Relaxed structures: P-4m2 InGaAs2(112) [zincblende (110)] on R-3m CuAlO2(01-12)

1 cell of InGaAs2(112) on 3 of CuAlO2(01-12), with [1-10] along [01-1-1]; the film is strained by +2.2% and +0.7% in the plane and −0.7% along its normal. The learned potential PET-MAD placed the film on the substrate, for up to three pairs of terminations. DFT then relaxed up to 6 Å on each side of the interface, with the rest of the substrate held and the rest of the film rigid, and the same atoms of each slab alone.

The interface (24 Al, 22 As, 24 Cu, 11 Ga, 11 In and 48 O atoms), relaxed in r2SCAN+rVV10:
140
Lattice="0 5.8806 0 -8.5029 0 0 0 0 53.76" pbc="T T F"
O -7.087 2.818 6.755
O -4.253 2.818 6.755
O -1.418 2.818 6.755
Cu -7.086 1.032 7.243
Cu -4.251 1.032 7.243
Cu -1.417 1.032 7.243
Al -5.669 3.791 7.32
Al -2.835 3.791 7.32
Al -0.001 3.791 7.32
O -7.087 5.087 7.665
O -4.252 5.087 7.665
O -1.418 5.087 7.665
O -5.67 3.541 9.153
O -2.835 3.541 9.153
O -0.001 3.541 9.153
Cu -8.502 1.752 9.625
Cu -5.668 1.752 9.625
Cu -2.833 1.752 9.625
Al -7.087 4.711 9.595
Al -4.253 4.711 9.595
Al -1.418 4.711 9.595
O -5.669 5.853 10.102
O -2.835 5.853 10.102
O 0 5.853 10.102
O -7.086 4.255 11.451
O -4.252 4.255 11.451
O -1.417 4.255 11.451
Cu -7.086 2.466 11.96
Cu -4.252 2.466 11.96
Cu -1.417 2.466 11.96
Al -5.669 5.406 11.96
Al -2.834 5.406 11.96
Al 0 5.406 11.96
O -7.086 0.677 12.478
O -4.252 0.677 12.478
O -1.417 0.677 12.478
O -5.669 4.937 13.8
O -2.834 4.937 13.8
O 0 4.937 13.8
Al -7.086 0.208 14.318
Al -4.252 0.208 14.318
Al -1.417 0.208 14.318
Cu -5.669 3.148 14.318
Cu -2.834 3.148 14.318
Cu 0 3.148 14.318
O -5.669 1.36 14.836
O -2.834 1.36 14.836
O 0 1.36 14.836
O -7.086 5.62 16.157
O -4.252 5.62 16.157
O -1.417 5.62 16.157
Al -5.669 0.891 16.676
Al -2.834 0.891 16.676
Al 0 0.891 16.676
Cu -7.086 3.832 16.676
Cu -4.252 3.832 16.676
Cu -1.417 3.832 16.676
O -7.086 2.043 17.194
O -4.252 2.043 17.194
O -1.417 2.043 17.194
O -5.669 0.422 18.515
O -2.834 0.422 18.515
O 0 0.422 18.515
Al -7.086 1.574 19.033
Al -4.252 1.574 19.033
Al -1.417 1.574 19.033
Cu -5.669 4.515 19.033
Cu -2.834 4.515 19.033
Cu 0 4.515 19.033
O -5.659 2.731 19.543
O -0.011 2.731 19.545
O -2.833 2.734 19.563
O -7.088 1.122 20.855
O -4.242 1.113 20.882
O -1.425 1.112 20.887
Al -5.66 2.264 21.378
Al -2.832 2.278 21.423
Al -0.011 2.267 21.383
Cu -7.084 5.231 21.367
Cu -4.249 5.212 21.42
Cu -1.423 5.209 21.425
O -7.088 3.443 21.824
O -4.243 3.426 21.939
O -1.422 3.425 21.952
O -8.461 1.792 23.206
O -5.711 1.786 23.186
O -2.837 1.806 23.287
Al -7.081 3.045 23.619
Cu -8.484 5.823 23.681
Cu -5.69 5.816 23.695
Cu -2.843 5.818 23.667
Al -4.287 2.95 23.804
Al -1.382 2.946 23.834
O -8.457 4.025 24.309
O -5.703 3.999 24.303
O -2.832 4.04 24.464
As -4.761 0.913 25.963
As -0.983 1.08 26.027
Ga -2.826 5.265 26.243
In -7.169 5.561 26.182
Ga -0.772 2.31 28.146
In -5.023 2.351 28.127
As -7.247 3.811 28.146
As -2.789 3.752 28.137
As -0.68 0.851 30.137
Ga -7.16 5.265 30.185
In -2.927 5.346 30.212
As -5.152 0.88 30.29
As -7.101 3.805 32.187
Ga -5.056 2.356 32.27
In -0.811 2.367 32.264
As -3.019 3.816 32.348
As -5.007 0.865 34.253
In -7.221 5.307 34.331
Ga -2.963 5.297 34.337
As -0.925 0.875 34.415
As -2.914 3.805 36.319
In -5.127 2.367 36.397
Ga -0.87 2.356 36.403
As -7.335 3.816 36.481
As -0.821 0.865 38.386
As -5.242 0.875 38.547
Ga -7.279 5.297 38.469
In -3.034 5.307 38.463
Ga -5.186 2.356 40.535
In -0.941 2.367 40.529
As -7.231 3.805 40.452
As -3.149 3.816 40.614
As -5.12 0.91 42.548
In -7.32 5.327 42.57
Ga -3.091 5.307 42.585
As -1.043 0.88 42.684
As -3.024 3.794 44.575
Ga -0.984 2.35 44.711
As -7.452 3.797 44.718
In -5.24 2.35 44.78
Ga -7.408 5.703 46.235
In -3.088 5.723 46.313
As -0.869 1.151 46.877
As -5.38 0.94 47.026

The strained slab of P-4m2 InGaAs2(112) [zincblende (110)] alone (22 As, 11 Ga and 11 In atoms), relaxed in r2SCAN+rVV10:
44
Lattice="0 5.8806 0 -8.5029 0 0 0 0 34.56" pbc="T T F"
As -4.878 0.93 6.661
As -0.897 1.155 6.801
In -7.178 5.738 7.36
Ga -2.849 5.708 7.473
In -5.029 2.354 8.893
Ga -0.762 2.342 8.971
As -2.804 3.79 8.969
As -7.24 3.802 9.101
As -0.704 0.873 10.995
As -5.144 0.916 11.127
Ga -7.16 5.302 11.1
In -2.941 5.338 11.105
In -0.82 2.37 13.145
As -7.109 3.808 13.067
Ga -5.065 2.36 13.151
As -3.027 3.819 13.229
As -5.016 0.868 15.134
In -7.229 5.311 15.211
Ga -2.972 5.3 15.217
As -0.934 0.879 15.295
As -2.923 3.808 17.2
In -5.136 2.37 17.278
Ga -0.879 2.36 17.284
As -7.344 3.819 17.362
As -0.83 0.868 19.266
Ga -7.288 5.3 19.35
In -3.043 5.311 19.344
As -5.251 0.879 19.428
As -7.24 3.808 21.333
Ga -5.195 2.36 21.416
In -0.95 2.37 21.41
As -3.158 3.819 21.494
As -5.128 0.914 23.429
In -7.329 5.33 23.451
Ga -3.1 5.311 23.466
As -1.052 0.884 23.565
As -3.033 3.798 25.456
Ga -0.993 2.353 25.592
As -7.461 3.801 25.599
In -5.249 2.354 25.661
Ga -7.417 5.707 27.115
In -3.097 5.726 27.194
As -0.877 1.155 27.758
As -5.389 0.944 27.907
